Relaxed structures from a DFT study of the aqueous equilibrium [Y(H2O)8]³⁺ + H3SiO4⁻ ⇌ [Y(H3SiO4)(H2O)7]²⁺ + H2O; ligand, in any protonation state: silicate

They can include metastable forms and fragments. Learned potentials proposed many of the starting structures.

A dissolved species (17 H, 11 O, 1 Si and 1 Y atoms, charge +2, singlet), relaxed in B3LYP-D4 in a continuum of water:
30
pbc="F F F"
Y 0.691 -0.297 0.169
O -1.189 0.734 0.656
Si -2.504 1.195 -0.1
O -3.314 -0.061 -0.826
O -2.01 2.149 -1.366
O -3.633 1.946 0.829
O 0.424 0.978 -1.886
O 2.019 -1.377 -1.547
O 0.392 -2.511 1.072
O 0.704 -0.017 2.596
O 1.826 1.822 0.451
O 2.92 -0.834 1.052
O -0.951 -1.564 -1.156
H -3.966 -0.553 -0.304
H -2.664 2.444 -2.019
H -3.333 2.583 1.495
H -0.389 1.535 -1.873
H 1.151 1.57 -2.135
H 2.415 -2.242 -1.356
H 1.638 -1.451 -2.437
H 1.093 -2.909 1.612
H 0.11 -3.195 0.445
H 0.958 -0.765 3.159
H -0.187 0.239 2.886
H 2.193 2.006 1.33
H 1.322 2.614 0.207
H 3.207 -0.375 1.858
H 3.662 -0.753 0.432
H -0.722 -1.709 -2.086
H -1.865 -1.202 -1.157

A dissolved species (15 H, 10 O, 1 Si and 1 Y atoms, charge +2, singlet), relaxed in B3LYP-D4 in a continuum of water:
27
pbc="F F F"
Y -0.565 0.596 -0.268
O 3.564 -0.686 2.065
Si 2.177 -0.998 1.242
O 1.335 0.246 0.734
O 1.222 -1.845 2.297
O 2.512 -1.919 -0.102
O -2.47 -0.318 -1.445
O -2.528 1.684 0.581
O 0.345 -1.168 -1.603
O -0.194 1.716 -2.333
O -1.224 -1.042 1.327
O 0.032 2.805 0.437
H -3.186 0.292 -1.687
H 1.144 -1.609 -1.229
H -0.42 2.656 -2.423
H 4.312 -0.299 1.586
H -1.902 -1.701 1.113
H 0.981 3.009 0.467
H -2.438 2.254 1.362
H 1.535 -2.671 2.695
H 2.983 -2.76 -0.014
H -3.323 1.149 0.734
H -2.338 -0.886 -2.221
H -0.492 -1.516 1.785
H -0.207 -1.868 -1.984
H -0.398 3.586 0.053
H -0.455 1.294 -3.167

A dissolved species (19 H, 12 O, 1 Si and 1 Y atoms, charge +2, singlet), relaxed in B3LYP-D4 in a continuum of water:
33
pbc="F F F"
Y 0.614 -0.388 0.235
O -0.973 1.292 0.098
Si -2.327 1.586 -0.669
O -3.094 2.981 -0.259
O -3.467 0.395 -0.467
O -1.961 1.539 -2.289
O 0.213 -0.107 -2.145
O 2.736 -0.415 -1.114
O -0.101 0.528 2.433
O 1.576 1.887 0.231
O -1.505 -1.582 -0.066
O 0.274 -2.199 1.931
O 2.596 -0.575 1.656
O 1.159 -2.59 -0.671
H -2.565 3.787 -0.161
H -4.086 0.464 0.275
H -2.674 1.562 -2.944
H -0.571 0.435 -2.395
H 0.179 -0.91 -2.688
H 2.639 0.098 -1.933
H 3.564 -0.109 -0.713
H -0.664 1.189 1.979
H 0.562 1.031 2.932
H 0.705 2.298 0.054
H 2.143 2.117 -0.521
H -1.635 -2.183 0.685
H -2.327 -1.05 -0.141
H 0.218 -1.871 2.842
H 0.928 -2.916 1.947
H 3.183 0.198 1.668
H 2.434 -0.791 2.588
H 0.433 -3.157 -0.975
H 1.793 -2.545 -1.405

A dissolved species (17 H, 11 O, 1 Si and 1 Y atoms, charge +2, singlet), relaxed in B3LYP-D4 in a continuum of water:
30
pbc="F F F"
Y 0.597 0.2 0.484
O -0.902 0.524 -1.085
Si -2.021 -0.307 -1.841
O -3.082 -1.056 -0.805
O -1.237 -1.549 -2.616
O -2.972 0.55 -2.872
O 0.85 2.524 -0.245
O -1.255 -1.154 1.335
O 2.309 1.273 1.908
O 0.821 -1.868 -0.819
O -0.601 1.436 2.167
O 1.559 -1.404 2.016
O 2.639 0.222 -0.784
H 3.075 1.663 1.458
H 2.444 -1.207 2.36
H 0.153 -1.943 -1.54
H 2.694 -0.48 -1.451
H -0.674 2.4 2.085
H 0.053 2.845 -0.696
H -1.048 -2.054 1.631
H -1.756 -2.235 -3.064
H -3.89 -0.585 -0.553
H -2.551 1.207 -3.447
H 0.777 -2.704 -0.33
H 2.914 1.041 -1.226
H 1.525 -2.365 1.886
H -2.015 -1.24 0.717
H -1.491 1.114 2.382
H 1.078 3.203 0.408
H 2.007 1.949 2.536

A dissolved species (15 H, 10 O, 1 Si and 1 Y atoms, charge +2, singlet), relaxed in B3LYP-D4 in a continuum of water:
27
pbc="F F F"
Y -0.602 0.602 -0.259
O 3.574 -0.657 1.999
Si 2.178 -0.977 1.195
O 1.316 0.263 0.709
O 1.246 -1.838 2.259
O 2.499 -1.885 -0.16
O -2.49 -0.252 -1.493
O -2.568 1.664 0.623
O 0.233 -1.234 -1.566
O 0.03 1.65 -2.295
O -1.231 -1.044 1.346
O -0.04 2.814 0.463
H -3.251 0.328 -1.653
H 1.068 -1.633 -1.224
H -0.153 2.593 -2.435
H 4.311 -0.258 1.512
H -1.908 -1.707 1.143
H 0.902 3.052 0.448
H -2.472 2.205 1.423
H 1.572 -2.663 2.649
H 2.987 -2.718 -0.086
H -3.362 1.124 0.764
H -2.349 -0.737 -2.322
H -0.485 -1.516 1.783
H -0.352 -1.973 -1.793
H -0.516 3.586 0.114
H -0.138 1.212 -3.144

A dissolved species (15 H, 10 O, 1 Si and 1 Y atoms, charge +2, singlet), relaxed in B3LYP-D4 in a continuum of water:
27
pbc="F F F"
Y -0.57 0.591 -0.266
O 3.565 -0.672 2.065
Si 2.181 -0.99 1.24
O 1.333 0.251 0.733
O 1.229 -1.843 2.294
O 2.521 -1.906 -0.105
O -2.471 -0.308 -1.457
O -2.535 1.671 0.591
O 0.331 -1.188 -1.593
O -0.181 1.704 -2.333
O -1.224 -1.052 1.327
O 0.018 2.807 0.428
H -3.184 0.31 -1.685
H 1.141 -1.611 -1.225
H -0.399 2.646 -2.421
H 4.31 -0.277 1.588
H -1.893 -1.718 1.107
H 0.966 3.017 0.436
H -2.442 2.256 1.36
H 1.545 -2.67 2.687
H 3.001 -2.743 -0.019
H -3.325 1.133 0.763
H -2.332 -0.848 -2.252
H -0.487 -1.521 1.783
H -0.232 -1.906 -1.921
H -0.425 3.581 0.044
H -0.443 1.286 -3.169

A dissolved species with 12 outer waters (41 H, 23 O, 1 Si and 1 Y atoms, charge +2, singlet), relaxed in B3LYP-D4 in a continuum of water:
66
pbc="F F F"
Y 0.83 0.828 0.048
O -0.625 0.979 -1.665
Si -1.611 0.004 -2.463
O -2.721 -0.688 -1.44
O -0.76 -1.26 -3.077
O -2.401 0.761 -3.694
O 1.269 3.127 -0.806
O -1.055 -0.613 0.811
O 2.129 2.18 1.666
O 1.181 -1.283 -1.179
O -0.734 2.282 1.194
O 1.652 -0.701 1.751
O 3.139 0.797 -0.698
H 2.963 1.743 1.925
H 2.601 -0.518 1.937
H 0.512 -1.441 -1.888
H 3.406 0.098 -1.345
H -0.441 2.517 2.104
H 0.476 3.488 -1.282
H -0.97 -1.537 1.136
H -1.192 -2.142 -3.25
H -3.497 -0.14 -1.123
H -2.512 1.723 -3.647
H 1.197 -2.082 -0.599
H 3.5 1.644 -1.063
H 1.601 -1.655 1.494
H -1.705 -0.688 0.076
H -1.644 1.936 1.327
H 1.385 3.678 -0.016
H 1.645 2.36 2.506
O 0.358 2.468 3.702
H 0.224 1.525 3.978
H 0.316 3.016 4.5
O 1.31 -3.192 0.737
H 1.864 -3.983 0.801
H 0.388 -3.449 0.992
O 4.192 0.301 1.799
H 4.118 0.406 0.824
H 5.106 0.047 1.993
O 0.106 -0.21 4.015
H 0.636 -0.437 3.215
H -0.8 -0.474 3.793
O -2.908 -3.347 -0.857
H -2.935 -2.376 -1.047
H -3.831 -3.616 -0.73
O 3.601 -1.22 -2.474
H 4.209 -1.906 -2.157
H 2.719 -1.469 -2.115
O -1.001 3.572 -2.168
H -1.72 3.912 -1.615
H -0.981 2.589 -1.998
O 3.825 3.176 -1.838
H 4.38 3.784 -1.325
H 2.901 3.397 -1.586
O -1.284 -3.328 1.34
H -1.933 -3.442 0.6
H -1.699 -3.696 2.134
O -3.111 0.984 1.833
H -3.381 1.043 2.762
H -2.498 0.222 1.772
O -1.895 -3.658 -3.405
H -1.235 -4.365 -3.476
H -2.274 -3.742 -2.498
O -4.65 0.815 -0.424
H -4.242 0.9 0.471
H -5.492 0.356 -0.284

A dissolved species with 12 outer waters (43 H, 24 O, 1 Si and 1 Y atoms, charge +2, singlet), relaxed in B3LYP-D4 in a continuum of water:
69
pbc="F F F"
Y 1.147 -0.49 0.537
O -0.9 -0.694 -0.223
Si -1.964 -1.537 -1.046
O -3.225 -2.135 -0.172
O -1.189 -2.865 -1.659
O -2.638 -0.657 -2.283
O -1.809 2.945 -0.87
O 0.206 -2.321 1.965
O 2.343 1.646 0.901
O 1.336 -2.535 -0.828
O -0.212 0.79 2.134
O 2.458 -0.848 2.57
O 1.381 0.489 -1.694
H 2.493 2.183 0.088
H 3.294 -0.345 2.645
H 0.444 -2.8 -1.171
H 1.882 -0.126 -2.282
H 0.108 1.696 2.345
H -2.117 2.452 -0.076
H 0.103 -2.005 2.896
H -1.678 -3.512 -2.225
H -3.837 -1.468 0.218
H -2.047 0.065 -2.618
H 1.645 -3.279 -0.256
H 0.531 0.714 -2.154
H 1.985 -0.775 3.42
H -0.69 -2.533 1.662
H -1.151 0.93 1.849
H -1.055 3.498 -0.566
H 1.903 2.27 1.526
O 3.476 -0.956 -0.04
H 3.712 -0.99 -0.983
H 4.162 -0.434 0.423
O -2.703 1.576 1.408
H -3.483 0.998 1.205
H -3.017 2.213 2.067
O 0.229 -0.874 4.262
H -0.304 -0.868 5.07
H -0.103 -0.145 3.689
O 2.374 3.009 -1.465
H 3.159 3.255 -1.977
H 2.085 2.121 -1.786
O 2.897 -1.48 -2.795
H 2.353 -2.099 -2.253
H 2.936 -1.852 -3.688
O 4.68 0.658 1.867
H 5.438 1.194 2.14
H 3.978 1.281 1.567
O -4.775 -0.03 0.685
H -5.028 0.278 -0.226
H -5.593 -0.078 1.202
O -2.59 -4.592 -3.207
H -2.726 -5.459 -2.791
H -2.16 -4.793 -4.054
O 0.424 4.433 -0.124
H 0.415 5.38 -0.332
H 1.152 4.043 -0.663
O -0.929 1.349 -2.813
H -0.878 1.85 -3.641
H -1.258 1.987 -2.114
O -5.048 0.597 -1.92
H -4.182 0.16 -2.119
H -4.908 1.535 -2.118
O 2.005 -4.287 1.167
H 1.618 -5.175 1.142
H 1.351 -3.734 1.648
O 0.777 3.344 2.348
H 1.102 3.933 3.044
H 0.617 3.899 1.544
